Relaxed point defects in Ca4Ta6O19 (I23)

Each is one defect in a periodic cell, named by the atoms that it adds and removes. Nearby atoms may have rearranged, and its site needn't be the most stable one. Unless it was free, the lattice is the bulk crystal's, which may come from another functional.

Ag in place of one Ca atom (AgCa15O76Ta24, charge +1), loosely relaxed in r2SCAN:
116
Lattice="-9.2567 -9.2567 0 -9.2567 0 -9.2567 0 -9.2567 -9.2567" pbc="T T T"
Ag -17.035 -16.997 -18.425
O -13.882 -13.886 -17.273
Ca -10.38 -10.413 -17.039
O -9.484 -11.91 -15.415
O -9.101 -6.563 -15.402
Ca -12.573 -15.184 -15.187
Ca -15.16 -12.557 -15.139
O -9.427 -9.329 -15.081
O -11.286 -7.666 -14.058
O -7.34 -10.876 -14.015
O -13.871 -13.905 -13.869
O -10.511 -13.909 -13.857
O -17.208 -13.849 -13.875
O -13.916 -10.547 -13.913
Ta -12.352 -9.298 -13.912
Ta -9.292 -7.744 -13.944
O -13.936 -17.244 -13.83
Ta -6.227 -9.283 -13.843
Ta -9.305 -10.841 -13.748
O -11.29 -10.904 -13.569
O -7.333 -7.704 -13.635
Ca -15.195 -15.228 -12.598
Ca -12.556 -12.675 -12.517
O -9.281 -9.289 -12.522
Ta -9.208 -13.949 -12.304
O -9.505 -6.602 -12.329
Ta -9.267 -4.653 -12.34
O -9.068 -11.965 -12.185
O -15.525 -9.486 -11.912
O -6.248 -9.49 -11.856
O -12.301 -9.027 -11.901
O -3.032 -9.05 -11.913
O -7.603 -14.142 -11.216
O -10.818 -13.786 -11.21
O -7.666 -4.859 -11.225
O -10.842 -4.393 -11.204
Ta -13.888 -9.21 -10.882
O -14.137 -7.236 -10.89
O -13.69 -11.201 -10.847
O -4.363 -11.225 -10.846
Ta -4.637 -9.259 -10.798
O -4.827 -7.282 -10.845
Ca -10.648 -17.189 -10.664
O -13.837 -13.905 -10.554
Ca -17.16 -10.695 -10.641
Ca -7.961 -10.526 -10.561
Ca -10.489 -7.96 -10.636
O -6.552 -12.246 -9.498
O -11.822 -6.242 -9.483
O -6.582 -3.068 -9.507
O -11.875 -15.526 -9.443
O -9.114 -15.327 -9.288
O -9.21 -12.724 -9.279
Ta -13.881 -12.333 -9.285
O -12.798 -9.209 -9.28
O -3.34 -9.229 -9.255
O -15.398 -9.075 -9.265
Ta -13.724 -6.154 -9.321
O -9.21 -3.321 -9.259
Ta -10.788 -13.928 -9.232
Ta -7.603 -13.804 -9.233
Ta -4.53 -12.299 -9.228
O -9.299 -9.277 -9.23
O -5.897 -9.263 -9.241
Ta -4.599 -6.176 -9.246
O -9.228 -5.89 -9.235
Ta -7.667 -4.682 -9.238
Ta -10.731 -4.55 -9.239
O -11.869 -12.353 -9.076
O -6.524 -15.46 -9.036
O -6.575 -6.264 -9.022
O -11.849 -2.961 -8.976
O -4.623 -4.619 -7.988
Ca -10.613 -10.502 -7.861
Ca -7.976 -7.982 -7.921
O -14.117 -11.167 -7.768
Ta -14.009 -9.162 -7.67
Ta -4.615 -9.243 -7.716
O -13.685 -7.235 -7.659
O -4.837 -11.227 -7.64
O -4.383 -7.277 -7.634
O -10.8 -14.138 -7.295
O -7.613 -13.643 -7.274
O -10.84 -4.836 -7.28
O -7.654 -4.39 -7.275
O -3.002 -9.499 -6.605
O -12.404 -9.428 -6.61
O -6.227 -9.032 -6.617
O -15.515 -9.145 -6.532
O -9.492 -11.902 -6.269
Ta -9.206 -13.877 -6.158
O -9.048 -6.599 -6.243
Ta -9.255 -4.614 -6.148
O -9.282 -9.264 -5.958
Ca -3.279 -5.926 -5.922
Ca -5.926 -3.279 -5.941
O -7.309 -10.858 -4.861
O -11.262 -7.669 -4.856
Ta -6.206 -9.258 -4.654
Ta -9.291 -7.729 -4.676
O -4.622 -4.614 -4.666
Ta -9.284 -10.826 -4.642
Ta -12.395 -9.263 -4.621
O -4.646 -8.008 -4.592
O -7.953 -4.652 -4.609
O -1.27 -4.561 -4.627
O -4.655 -1.308 -4.581
O -11.262 -10.848 -4.47
O -7.307 -7.67 -4.442
O -9.288 -9.276 -3.395
Ca -5.951 -5.935 -3.418
Ca -3.326 -3.319 -3.341
O -9.065 -11.911 -3.04
O -9.452 -6.656 -3.036
O -4.531 -4.593 -1.28
O -9.143 -9.174 -0.135

Ag in place of one Ca atom (AgCa15O76Ta24, atomic moments summing to 0.9 μB), relaxed in r2SCAN:
116
Lattice="-9.2567 -9.2567 0 -9.2567 0 -9.2567 0 -9.2567 -9.2567" pbc="T T T"
Ag -17.057 -17.082 -18.315
O -13.824 -13.882 -17.241
Ca -10.427 -10.457 -17.074
O -9.477 -11.916 -15.427
O -9.122 -6.55 -15.42
Ca -12.582 -15.175 -15.213
Ca -15.179 -12.548 -15.142
O -9.427 -9.32 -15.102
O -11.29 -7.656 -14.073
O -7.339 -10.868 -14.041
Ta -9.3 -7.741 -13.965
O -13.885 -13.905 -13.881
O -10.519 -13.91 -13.867
O -17.222 -13.848 -13.887
O -13.917 -10.544 -13.917
Ta -12.358 -9.289 -13.904
Ta -6.223 -9.283 -13.854
O -13.932 -17.242 -13.822
Ta -9.311 -10.832 -13.766
O -7.335 -7.705 -13.664
O -11.29 -10.908 -13.603
Ca -15.197 -15.239 -12.609
Ca -12.57 -12.657 -12.534
O -9.289 -9.283 -12.545
Ta -9.233 -13.943 -12.307
O -9.5 -6.605 -12.339
Ta -9.262 -4.658 -12.346
O -9.07 -11.954 -12.209
O -15.496 -9.482 -11.906
O -6.25 -9.496 -11.864
O -12.284 -9.043 -11.912
O -3.037 -9.041 -11.907
O -7.615 -14.105 -11.233
O -10.852 -13.729 -11.229
O -7.659 -4.861 -11.231
O -10.836 -4.394 -11.211
O -13.682 -11.235 -10.868
O -14.101 -7.272 -10.866
O -4.843 -7.281 -10.853
O -4.359 -11.223 -10.83
Ta -13.859 -9.258 -10.834
Ta -4.638 -9.261 -10.798
Ca -10.636 -17.227 -10.634
Ca -17.167 -10.694 -10.617
Ca -10.517 -7.963 -10.623
O -13.836 -13.903 -10.543
Ca -7.968 -10.553 -10.547
O -11.876 -15.513 -9.457
O -6.543 -12.259 -9.488
O -11.839 -6.233 -9.484
O -6.568 -3.067 -9.489
O -9.197 -15.177 -9.309
Ta -10.767 -13.913 -9.255
O -9.224 -12.618 -9.289
Ta -13.847 -12.339 -9.262
O -12.662 -9.271 -9.274
O -15.238 -9.209 -9.276
O -3.355 -9.214 -9.253
Ta -13.773 -6.153 -9.307
Ta -4.589 -6.18 -9.258
O -9.209 -3.338 -9.26
Ta -7.648 -13.803 -9.244
Ta -4.537 -12.311 -9.215
O -9.278 -9.258 -9.245
O -5.907 -9.255 -9.238
O -9.225 -5.899 -9.238
Ta -7.663 -4.667 -9.245
Ta -10.742 -4.579 -9.243
O -6.53 -15.409 -9.072
O -11.871 -12.303 -9.076
O -6.572 -6.251 -9.023
O -11.842 -2.971 -8.984
O -4.603 -4.63 -7.984
Ca -10.612 -10.517 -7.924
Ca -7.968 -7.961 -7.94
O -14.088 -11.219 -7.705
Ta -13.964 -9.212 -7.702
Ta -4.633 -9.234 -7.705
O -13.674 -7.268 -7.683
O -4.841 -11.222 -7.638
O -4.387 -7.27 -7.633
O -10.833 -14.093 -7.298
O -7.641 -13.63 -7.28
O -10.835 -4.844 -7.279
O -7.646 -4.4 -7.272
O -12.361 -9.45 -6.596
O -3.019 -9.489 -6.604
O -6.235 -9.02 -6.606
O -15.457 -9.147 -6.54
O -9.503 -11.885 -6.254
Ta -9.239 -13.861 -6.17
O -9.041 -6.603 -6.239
Ta -9.248 -4.612 -6.154
O -9.287 -9.253 -5.936
Ca -3.292 -5.912 -5.929
Ca -5.926 -3.283 -5.935
O -7.309 -10.846 -4.855
O -11.264 -7.656 -4.846
Ta -9.295 -7.72 -4.668
Ta -9.289 -10.815 -4.627
Ta -12.39 -9.26 -4.626
Ta -6.207 -9.249 -4.625
O -4.647 -7.998 -4.599
O -7.966 -4.653 -4.607
O -4.63 -4.617 -4.646
O -1.283 -4.562 -4.626
O -4.649 -1.306 -4.572
O -11.26 -10.845 -4.423
O -7.308 -7.658 -4.419
O -9.279 -9.265 -3.379
Ca -5.947 -5.937 -3.375
Ca -3.327 -3.32 -3.322
O -9.053 -11.913 -3.038
O -9.47 -6.644 -3.018
O -4.533 -4.592 -1.278
O -9.225 -9.28 -0.128

Ag in place of one Ca atom (AgCa31O152Ta48, charge -1), relaxed in r2SCAN:
232
Lattice="9.2567 9.2567 -9.2567 9.2567 9.2567 9.2567 9.2567 -9.2567 -9.2567" pbc="T T T"
O 18.66 2.665 -15.448
O 18.374 -0.043 -15.101
O 16.498 1.613 -14.057
Ta 15.426 -0.01 -13.873
O 13.873 1.267 -13.867
Ta 18.49 1.523 -13.905
O 16.504 -1.633 -13.623
Ca 12.583 3.319 -12.581
Ta 18.519 4.618 -12.352
O 18.288 2.651 -12.303
O 12.27 -0.23 -11.9
O 15.474 0.207 -11.895
O 20.12 4.402 -11.241
O 16.923 4.841 -11.239
O 13.655 1.964 -10.857
O 14.147 7.248 -10.89
O 14.096 -1.984 -10.848
Ta 13.873 -0.012 -10.796
O 23.377 7.294 -10.847
Ca 17.215 1.292 -10.578
O 13.897 4.609 -10.542
O 11.907 -3.046 -9.479
O 15.871 3.013 -9.488
O 11.928 6.21 -9.477
O 21.176 6.23 -9.483
Ta 10.779 -4.647 -9.277
O 9.257 0.003 -9.258
O 15.16 -0.008 -9.251
Ta 13.896 3.068 -9.261
O 9.263 3.339 -9.252
O 18.526 3.343 -9.266
Ta 16.975 4.615 -9.267
Ta 20.07 4.632 -9.265
O 18.52 5.901 -9.263
Ta 13.899 6.168 -9.266
O 12.669 9.126 -9.301
O 18.517 9.251 -9.253
Ta 13.875 -3.096 -9.25
O 12.601 -0.007 -9.245
O 18.508 0.001 -9.249
Ta 10.813 4.617 -9.247
O 9.272 5.893 -9.232
Ta 23.156 6.186 -9.25
O 11.922 -6.191 -9.109
O 15.876 6.217 -9.05
O 11.918 3.018 -9.025
O 21.175 3.034 -9.035
Ag 10.46 -8.044 -8.054
Ca 7.964 -1.308 -7.955
Ca 19.82 1.309 -7.957
O 13.905 4.617 -7.989
Ca 17.19 7.956 -7.963
Ca 10.565 1.3 -7.95
Ca 7.984 7.977 -7.906
O 13.659 -1.984 -7.65
Ta 13.889 -0.009 -7.702
O 14.117 1.969 -7.654
O 22.916 7.29 -7.653
Ta 13.865 9.237 -7.736
Ta 23.131 9.268 -7.702
O 13.71 7.244 -7.648
O 7.658 -4.821 -7.311
O 10.834 -4.424 -7.306
O 7.666 4.4 -7.272
O 16.913 4.398 -7.291
O 10.867 4.843 -7.27
O 20.117 4.857 -7.287
O 15.487 -0.229 -6.594
O 12.291 0.221 -6.596
O 15.466 9.032 -6.607
O 24.724 9.039 -6.588
O 12.324 9.402 -6.591
O 21.532 9.486 -6.597
Ta 9.249 -4.64 -6.19
O 9.05 -2.649 -6.236
O 9.493 2.647 -6.223
O 18.743 2.658 -6.238
Ta 9.265 4.625 -6.163
Ta 18.511 4.636 -6.187
O 9.037 6.588 -6.191
O 18.281 6.612 -6.241
O 18.732 11.916 -6.224
Ca 5.947 -5.934 -5.938
Ca 12.564 -3.342 -5.939
O 9.269 -0.004 -5.907
Ca 5.935 3.324 -5.929
Ca 15.189 3.328 -5.936
Ca 12.577 5.949 -5.934
Ca 21.835 5.933 -5.929
O 18.505 9.267 -5.912
O 7.292 1.601 -4.864
O 16.547 1.603 -4.854
O 20.479 7.655 -4.858
O 16.528 10.862 -4.854
O 11.247 -1.605 -4.849
O 11.201 7.659 -4.822
O 7.97 -4.602 -4.633
O 10.541 -4.617 -4.641
Ta 9.269 -1.561 -4.633
O 13.896 -1.277 -4.617
Ta 6.194 -0.006 -4.649
Ta 12.345 -0.002 -4.621
Ta 15.443 0.005 -4.615
O 4.648 1.278 -4.632
O 13.892 1.281 -4.623
Ta 9.265 1.539 -4.626
Ta 18.525 1.553 -4.638
O 7.98 4.609 -4.616
O 10.536 4.625 -4.609
O 13.874 4.632 -4.636
O 17.23 4.637 -4.646
O 19.782 4.644 -4.638
Ta 9.224 7.69 -4.571
Ta 18.503 7.716 -4.64
O 13.88 7.97 -4.603
O 23.124 7.972 -4.619
Ta 12.322 9.251 -4.64
Ta 15.417 9.261 -4.639
Ta 21.581 9.253 -4.619
O 13.87 10.54 -4.618
Ta 18.503 10.811 -4.625
O 13.882 13.882 -4.629
O 19.797 13.887 -4.623
O 23.145 13.875 -4.636
O 7.291 -1.608 -4.427
O 16.551 -1.59 -4.391
O 11.241 1.599 -4.402
O 16.53 7.665 -4.415
O 11.205 10.834 -4.424
O 20.481 10.859 -4.4
O 9.272 -0.009 -3.353
O 18.507 9.262 -3.354
Ca 5.956 -3.339 -3.345
Ca 3.321 3.318 -3.312
Ca 12.576 3.328 -3.322
Ca 5.916 5.913 -3.299
Ca 15.168 5.957 -3.339
O 9.25 9.24 -3.301
Ca 12.572 12.563 -3.342
Ta 9.25 4.608 -3.064
Ta 18.504 4.639 -3.086
Ta 18.521 13.897 -3.072
O 9.481 -2.656 -3.028
O 9.037 2.635 -3.018
O 18.297 2.667 -3.044
O 9.462 6.584 -2.978
O 18.72 6.617 -3.038
O 18.285 11.918 -3.027
O 3.064 -0.22 -2.669
O 6.277 0.208 -2.675
O 15.483 9.482 -2.657
O 12.291 -0.221 -2.646
O 15.488 0.24 -2.643
O 12.276 9.052 -2.649
O 10.856 4.393 -1.964
O 20.125 4.455 -2.013
O 7.648 4.828 -1.965
O 16.88 4.889 -2.008
O 20.118 13.656 -1.967
O 16.925 14.121 -1.964
Ta 4.685 -0.034 -1.567
O 4.435 1.945 -1.6
O 13.653 1.986 -1.592
O 14.084 7.291 -1.609
Ta 13.879 9.27 -1.561
O 13.665 11.247 -1.605
Ta 13.89 0.013 -1.537
Ca 1.348 -1.273 -1.279
Ca 10.563 -1.306 -1.307
Ca 7.951 1.301 -1.29
Ca 17.235 1.344 -1.272
O 4.653 4.623 -1.287
O 13.863 4.641 -1.276
Ca 19.807 7.935 -1.3
Ca 10.559 7.967 -1.306
Ca 17.207 10.562 -1.305
O 13.898 13.896 -1.276
O 6.607 3.019 -0.207
O 15.845 3.062 -0.219
O 11.89 6.241 -0.218
O 15.869 12.291 -0.221
O 18.471 3.411 -0.135
O 18.422 18.419 -0.089
O 5.957 -0.01 -0.019
O 12.596 0.007 0.005
O 15.15 0.028 0.014
Ta 4.616 3.066 -0.011
Ta 13.881 3.094 0.007
O 9.253 3.349 0.013
Ta 7.696 4.622 0.013
Ta 10.795 4.631 0.009
Ta 16.947 4.682 -0.032
O 9.247 5.903 0.014
O 18.496 5.954 -0.006
Ta 13.865 6.193 -0.006
O 12.606 9.272 -0.004
O 15.161 9.27 -0.01
Ta 13.894 12.345 -0.002
Ta 16.978 13.891 0.012
O 11.904 3.034 0.237
O 6.599 6.227 0.224
O 15.839 6.276 0.205
O 15.87 15.488 0.24
Ca 10.556 1.308 1.309
O 4.64 4.615 1.284
O 13.883 4.648 1.279
Ca 7.949 7.949 1.307
O 13.893 13.892 1.282
Ta 13.888 9.266 1.538
O 4.833 1.95 1.576
O 14.097 1.989 1.612
O 13.65 7.293 1.599
O 14.114 11.242 1.6
O 7.65 4.409 1.99
O 10.856 4.856 1.985
O 15.497 9.038 2.634
O 12.292 9.493 2.647
O 9.036 6.609 3.034
Ta 9.255 4.635 3.088
Ca 5.915 3.316 3.306
Ca 12.586 5.933 3.322
O 9.263 9.261 3.34
O 11.243 7.663 4.397
O 7.981 4.641 4.639
Ta 9.27 7.718 4.634
O 13.899 7.98 4.606
Ta 12.351 9.263 4.624
O 13.875 13.875 4.633
O 11.245 10.866 4.84
Ca 5.936 5.937 5.937
O 9.285 9.269 5.894
O 9.5 6.611 6.23

Mo in place of one Ta atom (Ca16MoO76Ta23, charge -1, atomic moments summing to 1.8 μB), loosely relaxed in r2SCAN:
116
Lattice="-9.2567 -9.2567 0 -9.2567 0 -9.2567 0 -9.2567 -9.2567" pbc="T T T"
Ca -17.22 -17.2 -17.221
O -13.902 -13.876 -17.233
Ca -10.571 -10.579 -17.226
O -9.491 -11.903 -15.491
O -9.017 -6.615 -15.488
Ca -12.583 -15.193 -15.196
Ca -15.174 -12.58 -15.195
O -9.262 -9.256 -15.165
O -7.283 -10.854 -14.124
O -11.235 -7.654 -14.115
O -13.889 -17.234 -13.894
O -17.223 -13.898 -13.878
O -13.874 -13.89 -13.88
O -10.525 -13.885 -13.885
Ta -9.26 -10.808 -13.888
O -13.886 -10.535 -13.896
Ta -12.339 -9.254 -13.885
Ta -6.179 -9.258 -13.887
Ta -9.258 -7.707 -13.888
O -11.237 -10.857 -13.658
O -7.282 -7.66 -13.652
Ca -15.206 -15.174 -12.577
Ca -12.549 -12.605 -12.572
O -9.26 -9.259 -12.611
Ta -9.277 -4.631 -12.353
Ta -9.2 -13.887 -12.306
O -9.019 -11.901 -12.289
O -9.488 -6.613 -12.283
O -15.485 -9.492 -11.912
O -6.231 -9.484 -11.91
O -12.282 -9.032 -11.91
O -3.035 -9.008 -11.911
O -7.616 -14.156 -11.286
O -10.828 -13.648 -11.24
O -7.675 -4.856 -11.233
O -10.867 -4.407 -11.237
O -13.654 -11.234 -10.862
O -4.388 -11.216 -10.853
O -14.108 -7.289 -10.858
O -4.865 -7.274 -10.857
Ta -13.886 -9.257 -10.805
Ta -4.633 -9.251 -10.804
Ca -10.55 -17.188 -10.56
Ca -17.212 -10.576 -10.561
Ca -7.971 -10.574 -10.556
O -13.882 -13.88 -10.543
Ca -10.573 -7.935 -10.548
O -11.909 -15.469 -9.491
O -6.61 -12.251 -9.535
O -11.932 -6.219 -9.475
O -6.6 -3.04 -9.486
O -9.255 -15.185 -9.291
Ta -10.733 -13.883 -9.261
Mo -7.672 -13.883 -9.262
Ta -13.865 -12.339 -9.257
Ta -4.679 -12.339 -9.266
O -15.165 -9.261 -9.26
O -12.606 -9.268 -9.259
O -9.263 -9.245 -9.256
O -5.909 -9.242 -9.255
O -3.349 -9.242 -9.257
Ta -13.937 -6.168 -9.252
Ta -4.61 -6.167 -9.261
O -9.27 -5.91 -9.256
Ta -10.828 -4.629 -9.259
Ta -7.72 -4.625 -9.258
O -9.27 -3.343 -9.261
O -9.254 -12.582 -9.238
O -6.612 -15.519 -8.988
O -11.907 -12.297 -9.026
O -6.6 -6.212 -9.033
O -11.931 -3.038 -9.04
Ca -10.551 -10.576 -7.954
Ca -7.951 -7.936 -7.963
O -4.626 -4.627 -7.974
O -14.121 -11.234 -7.662
O -4.85 -11.218 -7.661
Ta -13.884 -9.255 -7.711
Ta -4.625 -9.249 -7.71
O -13.646 -7.291 -7.662
O -4.398 -7.273 -7.655
O -10.824 -14.124 -7.282
O -10.867 -4.853 -7.28
O -7.674 -4.398 -7.284
O -7.619 -13.613 -7.236
O -12.291 -9.502 -6.604
O -3.025 -9.478 -6.604
O -15.486 -9.03 -6.607
O -6.227 -9.022 -6.605
Ta -9.2 -13.887 -6.213
O -9.51 -11.908 -6.21
O -9.029 -6.605 -6.23
Ta -9.278 -4.628 -6.165
O -9.265 -9.263 -5.912
Ca -3.287 -5.904 -5.946
Ca -5.944 -3.337 -5.944
O -7.285 -10.855 -4.858
O -11.24 -7.665 -4.877
Ta -9.263 -10.808 -4.633
Ta -12.34 -9.256 -4.627
Ta -6.178 -9.26 -4.631
O -4.63 -7.979 -4.62
Ta -9.261 -7.708 -4.63
O -7.967 -4.622 -4.64
O -4.616 -4.624 -4.639
O -1.268 -4.633 -4.634
O -4.633 -1.28 -4.624
O -11.241 -10.851 -4.382
O -7.284 -7.663 -4.404
O -9.264 -9.253 -3.351
Ca -5.921 -5.939 -3.334
Ca -3.331 -3.323 -3.316
O -9.507 -6.609 -3.051
O -9.032 -11.911 -3.033
O -4.636 -4.633 -1.283
O -0.006 -0.011 -0.006

Mo in place of one Ta atom (Ca16MoO76Ta23, charge -3), loosely relaxed in r2SCAN:
116
Lattice="-9.2567 -9.2567 0 -9.2567 0 -9.2567 0 -9.2567 -9.2567" pbc="T T T"
Ca -17.256 -17.207 -17.315
O -13.894 -13.878 -17.217
Ca -10.578 -10.665 -17.249
O -9.488 -11.912 -15.467
O -8.993 -6.616 -15.524
Ca -12.571 -15.185 -15.233
Ca -15.152 -12.573 -15.167
O -9.262 -9.266 -15.172
O -7.278 -10.864 -14.125
O -11.231 -7.66 -14.128
O -13.886 -17.242 -13.897
O -17.215 -13.882 -13.932
O -13.852 -13.905 -13.866
O -10.546 -13.881 -13.858
Ta -9.257 -10.807 -13.874
O -13.887 -10.531 -13.899
Ta -12.334 -9.266 -13.889
Ta -6.178 -9.263 -13.892
Ta -9.252 -7.706 -13.927
O -7.275 -7.662 -13.661
O -11.241 -10.87 -13.648
Ca -15.204 -15.179 -12.561
O -9.264 -9.25 -12.632
Ca -12.526 -12.65 -12.519
Ta -9.259 -4.632 -12.435
O -9.024 -11.904 -12.29
O -9.472 -6.614 -12.323
Ta -9.251 -13.89 -12.248
O -15.49 -9.497 -11.92
O -6.23 -9.487 -11.918
O -12.284 -9.017 -11.917
O -3.043 -9.04 -11.917
O -7.679 -4.847 -11.267
O -10.845 -4.414 -11.276
O -10.823 -13.675 -11.173
O -7.711 -14.106 -11.14
O -13.668 -11.226 -10.871
O -14.121 -7.287 -10.867
O -4.874 -7.286 -10.85
O -4.41 -11.226 -10.837
Ta -13.889 -9.255 -10.811
Ta -4.641 -9.255 -10.801
O -13.86 -13.875 -10.557
Ca -17.217 -10.665 -10.567
Ca -10.567 -7.852 -10.553
Ca -10.547 -17.179 -10.485
Ca -7.987 -10.605 -10.487
O -11.917 -15.49 -9.479
O -11.952 -6.19 -9.485
O -6.588 -3.067 -9.481
O -6.636 -12.253 -9.446
O -9.286 -15.552 -9.262
Ta -4.779 -12.358 -9.258
O -9.254 -12.253 -9.255
O -12.612 -9.278 -9.264
O -5.91 -9.272 -9.251
O -15.169 -9.242 -9.266
O -9.263 -9.159 -9.274
O -3.355 -9.231 -9.257
Ta -4.525 -6.155 -9.263
O -9.269 -5.922 -9.281
Ta -10.843 -4.631 -9.289
Ta -7.7 -4.63 -9.282
O -9.266 -3.34 -9.278
O -9.274 -0.121 -9.284
Ta -10.494 -13.928 -9.158
Ta -13.771 -12.356 -9.249
Ta -14.033 -6.156 -9.24
Mo -8.014 -13.863 -9.118
O -6.597 -6.196 -9.055
O -11.942 -3.071 -9.06
O -6.637 -15.497 -8.993
O -11.904 -12.298 -9.008
Ca -10.546 -10.573 -8.043
Ca -7.946 -7.87 -7.989
O -4.644 -4.636 -7.964
O -14.133 -11.227 -7.669
Ta -13.893 -9.259 -7.719
Ta -4.624 -9.252 -7.708
O -13.654 -7.292 -7.669
O -4.82 -11.219 -7.638
O -4.432 -7.284 -7.64
O -10.961 -14.148 -7.25
O -10.829 -4.854 -7.279
O -7.695 -4.41 -7.275
O -7.522 -13.608 -7.236
O -12.298 -9.488 -6.607
O -3.014 -9.48 -6.605
O -15.487 -9.038 -6.606
O -6.24 -9.027 -6.606
Ta -9.229 -13.898 -6.34
O -9.499 -11.915 -6.273
O -9.03 -6.615 -6.21
Ta -9.265 -4.639 -6.135
Ca -5.947 -3.349 -5.98
O -9.258 -9.259 -5.924
Ca -3.329 -5.923 -5.914
O -7.278 -10.853 -4.873
O -11.236 -7.665 -4.865
Ta -9.257 -10.821 -4.689
O -1.268 -4.655 -4.69
Ta -12.337 -9.263 -4.633
Ta -6.176 -9.245 -4.635
O -4.623 -7.986 -4.64
Ta -9.256 -7.72 -4.61
O -7.966 -4.649 -4.593
O -4.652 -4.613 -4.606
O -4.63 -1.286 -4.627
O -11.237 -10.863 -4.414
O -7.275 -7.647 -4.392
O -9.25 -9.275 -3.379
Ca -5.994 -5.858 -3.254
Ca -3.334 -3.319 -3.288
O -9.042 -11.911 -3.078
O -9.494 -6.62 -3.034
O -4.694 -4.639 -1.297

Mo in place of one Ta atom (Ca16MoO76Ta23, charge -2, atomic moments summing to 0.9 μB), loosely relaxed in r2SCAN:
116
Lattice="-9.2567 -9.2567 0 -9.2567 0 -9.2567 0 -9.2567 -9.2567" pbc="T T T"
Ca -17.241 -17.21 -17.307
Ca -10.578 -10.647 -17.257
O -13.894 -13.878 -17.216
O -9.493 -11.916 -15.474
O -8.994 -6.611 -15.525
Ca -12.58 -15.188 -15.223
Ca -15.138 -12.557 -15.162
O -9.257 -9.26 -15.18
O -7.279 -10.862 -14.128
O -11.227 -7.661 -14.13
O -13.884 -17.24 -13.897
O -17.223 -13.884 -13.92
O -13.856 -13.899 -13.863
O -10.551 -13.882 -13.864
Ta -9.257 -10.803 -13.889
O -13.886 -10.533 -13.905
Ta -12.332 -9.268 -13.892
Ta -6.177 -9.262 -13.893
Ta -9.251 -7.71 -13.919
O -7.275 -7.659 -13.665
O -11.237 -10.867 -13.647
Ca -15.192 -15.186 -12.561
O -9.262 -9.249 -12.633
Ca -12.531 -12.645 -12.518
Ta -9.257 -4.631 -12.388
Ta -9.254 -13.888 -12.289
O -9.024 -11.907 -12.305
O -9.475 -6.611 -12.316
O -15.483 -9.501 -11.923
O -6.228 -9.483 -11.918
O -12.29 -9.013 -11.919
O -3.041 -9.045 -11.918
O -7.669 -4.85 -11.261
O -10.853 -4.41 -11.272
O -10.802 -13.677 -11.164
O -7.75 -14.101 -11.111
O -13.656 -11.228 -10.863
O -14.135 -7.286 -10.86
O -4.42 -11.23 -10.833
Ta -13.889 -9.256 -10.811
Ta -4.639 -9.255 -10.802
O -4.863 -7.284 -10.845
O -13.863 -13.876 -10.554
Ca -17.218 -10.645 -10.567
Ca -10.564 -7.87 -10.551
Ca -10.553 -17.174 -10.506
Ca -7.979 -10.616 -10.504
O -11.908 -15.46 -9.471
O -11.956 -6.19 -9.489
O -6.588 -3.064 -9.483
O -6.643 -12.281 -9.432
O -9.284 -15.482 -9.3
Ta -13.793 -12.354 -9.251
Ta -4.766 -12.356 -9.255
O -9.257 -12.33 -9.31
O -12.608 -9.278 -9.263
O -5.909 -9.273 -9.253
O -15.171 -9.242 -9.265
O -9.264 -9.193 -9.276
O -3.351 -9.231 -9.259
Ta -4.543 -6.158 -9.258
O -9.268 -5.921 -9.285
Ta -10.843 -4.63 -9.282
Ta -7.701 -4.63 -9.273
O -9.267 -3.341 -9.281
O -9.276 -0.088 -9.288
Ta -10.549 -13.916 -9.153
Ta -14.014 -6.158 -9.244
Mo -7.97 -13.877 -9.107
O -6.594 -6.2 -9.051
O -11.945 -3.071 -9.057
O -6.644 -15.474 -8.984
O -11.901 -12.322 -8.998
Ca -10.563 -10.567 -8.035
Ca -7.947 -7.894 -7.994
O -4.648 -4.636 -7.963
O -14.129 -11.229 -7.672
Ta -13.893 -9.258 -7.718
Ta -4.622 -9.254 -7.708
O -13.657 -7.289 -7.672
O -4.824 -11.22 -7.641
O -4.422 -7.283 -7.644
O -10.832 -4.861 -7.282
O -7.693 -4.406 -7.277
O -10.93 -14.157 -7.249
O -7.553 -13.601 -7.241
O -12.297 -9.489 -6.609
O -3.013 -9.48 -6.608
O -15.486 -9.034 -6.607
O -6.236 -9.026 -6.609
Ta -9.236 -13.899 -6.257
O -9.493 -11.92 -6.278
O -9.025 -6.614 -6.218
Ta -9.266 -4.64 -6.15
Ca -5.939 -3.344 -5.973
O -9.259 -9.263 -5.931
Ca -3.346 -5.94 -5.905
O -7.278 -10.852 -4.876
O -11.233 -7.666 -4.868
Ta -9.255 -10.817 -4.683
O -1.26 -4.65 -4.676
Ta -12.336 -9.263 -4.634
Ta -6.175 -9.243 -4.638
O -4.621 -7.983 -4.646
Ta -9.254 -7.723 -4.622
O -7.964 -4.651 -4.596
O -4.653 -4.618 -4.601
O -4.629 -1.287 -4.627
O -11.233 -10.866 -4.421
O -7.275 -7.649 -4.392
O -9.248 -9.276 -3.381
Ca -3.346 -3.31 -3.29
Ca -5.99 -5.859 -3.249
O -9.036 -11.912 -3.072
O -9.489 -6.617 -3.046
O -4.696 -4.639 -1.295
